Relaxed crystal structures

CaCuSi (Imm2), relaxed in r2SCAN:
{"group": "Imm2", "cell": {"a": 4.279, "b": 6.92, "c": 7.389}, "sites": [["Ca", "2a", 0, 0, 0.53], ["Ca", "2b", 0, 0.5, 0.4489], ["Si", "4d", 0, 0.1863, 0.1587], ["Cu", "4d", 0, 0.2882, 0.8245]]}

CaNiSi (Imm2), relaxed in r2SCAN:
{"group": "Imm2", "cell": {"a": 4.124, "b": 7.123, "c": 7.049}, "sites": [["Ca", "2a", 0, 0, 0.54], ["Ca", "2b", 0, 0.5, 0.4327], ["Si", "4d", 0, 0.184, 0.1552], ["Ni", "4d", 0, 0.3005, 0.8263]]}

Ca3Zn4Si2 (Imm2), relaxed in r2SCAN:
{"group": "Imm2", "cell": {"a": 13.2, "b": 7.212, "c": 7.506}, "sites": [["Ca", "2a", 0, 0, 0.54], ["Ca", "4c", 0.3339, 0, 0.5465], ["Ca", "2b", 0, 0.5, 0.4593], ["Ca", "4c", 0.334, 0.5, 0.4599], ["Zn", "4d", 0, 0.207, 0.167], ["Si", "8e", 0.3336, 0.1883, 0.1636], ["Zn", "4d", 0, 0.297, 0.8371], ["Zn", "8e", 0.3333, 0.3083, 0.8406]]}

Ca3Al4Si2 (P-62m), relaxed in r2SCAN:
{"group": "P-62m", "cell": {"a": 7.384, "c": 4.452}, "sites": [["Ca", "3f", 0.338, 0, 0], ["Al", "1b", 0, 0, 0.5], ["Al", "3g", 0.6605, 0, 0.5], ["Si", "2d", "1/3", "2/3", 0.5]]}

Na3Al4Si2 (Imm2), no spin, relaxed in r2SCAN:
{"group": "Imm2", "cell": {"a": 13.136, "b": 7.532, "c": 7.534}, "sites": [["Na", "2a", 0, 0, 0.54], ["Na", "4c", 0.3362, 0, 0.547], ["Na", "2b", 0, 0.5, 0.4118], ["Na", "4c", 0.3342, 0.5, 0.4006], ["Al", "4d", 0, 0.1895, 0.1349], ["Si", "8e", 0.3322, 0.1695, 0.1338], ["Al", "4d", 0, 0.3178, 0.8084], ["Al", "8e", 0.3303, 0.3185, 0.826]]}

Ca3Cd4Si2 (Imm2), relaxed in r2SCAN:
{"group": "Imm2", "cell": {"a": 14.118, "b": 7.403, "c": 8.103}, "sites": [["Ca", "2a", 0, 0, 0.54], ["Ca", "4c", 0.3329, 0, 0.549], ["Ca", "2b", 0, 0.5, 0.4851], ["Ca", "4c", 0.3313, 0.5, 0.471], ["Cd", "4d", 0, 0.2199, 0.1788], ["Si", "8e", 0.3327, 0.1752, 0.1778], ["Cd", "4d", 0, 0.2745, 0.8395], ["Cd", "8e", 0.3307, 0.2945, 0.8563]]}

Ca3Zn4Si2 (C2), no spin, relaxed in r2SCAN:
{"group": "C2", "cell": {"a": 15.002, "b": 7.492, "c": 7.269, "beta": 118.76}, "sites": [["Ca", "2a", 0, 0.545, 0], ["Ca", "4c", 0.3309, 0.5436, 0.3376], ["Ca", "2b", 0, 0.4659, 0.5], ["Ca", "4c", 0.3353, 0.4606, 0.832], ["Si", "4c", 0.0031, 0.1649, 0.7989], ["Si", "4c", 0.3308, 0.1621, 0.1225], ["Zn", "4c", 0.3331, 0.1681, 0.5164], ["Zn", "4c", 0.0042, 0.838, 0.6952], ["Zn", "4c", 0.3318, 0.8353, 0.0239], ["Zn", "4c", 0.3367, 0.8351, 0.639]]}

Ca3Cu4Si2 (C2), relaxed in r2SCAN:
{"group": "C2", "cell": {"a": 14.645, "b": 7.235, "c": 7.057, "beta": 118.48}, "sites": [["Ca", "2a", 0, 0.545, 0], ["Ca", "4c", 0.3286, 0.5381, 0.3317], ["Ca", "2b", 0, 0.4426, 0.5], ["Ca", "4c", 0.3306, 0.4332, 0.8207], ["Si", "4c", 0.004, 0.1509, 0.824], ["Si", "4c", 0.332, 0.1525, 0.1431], ["Cu", "4c", 0.3345, 0.1589, 0.498], ["Cu", "4c", 0.0094, 0.832, 0.7045], ["Cu", "4c", 0.3325, 0.8238, 0.0339], ["Cu", "4c", 0.3417, 0.824, 0.6497]]}

Ca3Zn4Si2 (Cm), no spin, relaxed in r2SCAN:
{"group": "Cm", "cell": {"a": 23.785, "b": 4.345, "c": 7.304, "beta": 107.75}, "sites": [["Ca", "2a", 0.18, 0, 0.18], ["Ca", "2a", 0.151, 0, 0.655], ["Ca", "2a", 0.0129, 0.5, 0.5152], ["Ca", "2a", 0.3439, 0.5, 0.8419], ["Ca", "2a", 0.3185, 0.5, 0.3223], ["Ca", "2a", 0.4873, 0, 0.9892], ["Si", "2a", 0.053, 0, 0.8539], ["Si", "2a", 0.0526, 0, 0.2567], ["Zn", "2a", 0.1113, 0.5, 0.9159], ["Zn", "2a", 0.1103, 0.5, 0.3015], ["Si", "2a", 0.2158, 0.5, 0.5108], ["Zn", "2a", 0.2208, 0.5, 0.9067], ["Zn", "2a", 0.2745, 0, 0.5869], ["Si", "2a", 0.2796, 0, 0.991], ["Zn", "2a", 0.3874, 0, 0.182], ["Zn", "2a", 0.3872, 0, 0.5973], ["Zn", "2a", 0.4441, 0.5, 0.2499], ["Zn", "2a", 0.4444, 0.5, 0.6434]]}

Ca3Cd4Si2 (Cm), relaxed in r2SCAN:
{"group": "Cm", "cell": {"a": 25.652, "b": 4.593, "c": 7.489, "beta": 105.86}, "sites": [["Ca", "2a", 0.179, 0, 0.179], ["Ca", "2a", 0.1437, 0, 0.6413], ["Ca", "2a", 0.0103, 0.5, 0.5206], ["Ca", "2a", 0.3406, 0.5, 0.8535], ["Ca", "2a", 0.3094, 0.5, 0.3178], ["Ca", "2a", 0.4865, 0, 0.9954], ["Si", "2a", 0.0504, 0, 0.8804], ["Si", "2a", 0.0493, 0, 0.2355], ["Cd", "2a", 0.1076, 0.5, 0.8991], ["Cd", "2a", 0.1062, 0.5, 0.3147], ["Si", "2a", 0.2111, 0.5, 0.4906], ["Cd", "2a", 0.2182, 0.5, 0.892], ["Cd", "2a", 0.2686, 0, 0.5967], ["Si", "2a", 0.2769, 0, 1.0062], ["Cd", "2a", 0.3823, 0, 0.1769], ["Cd", "2a", 0.382, 0, 0.606], ["Cd", "2a", 0.4444, 0.5, 0.2592], ["Cd", "2a", 0.4453, 0.5, 0.6613]]}
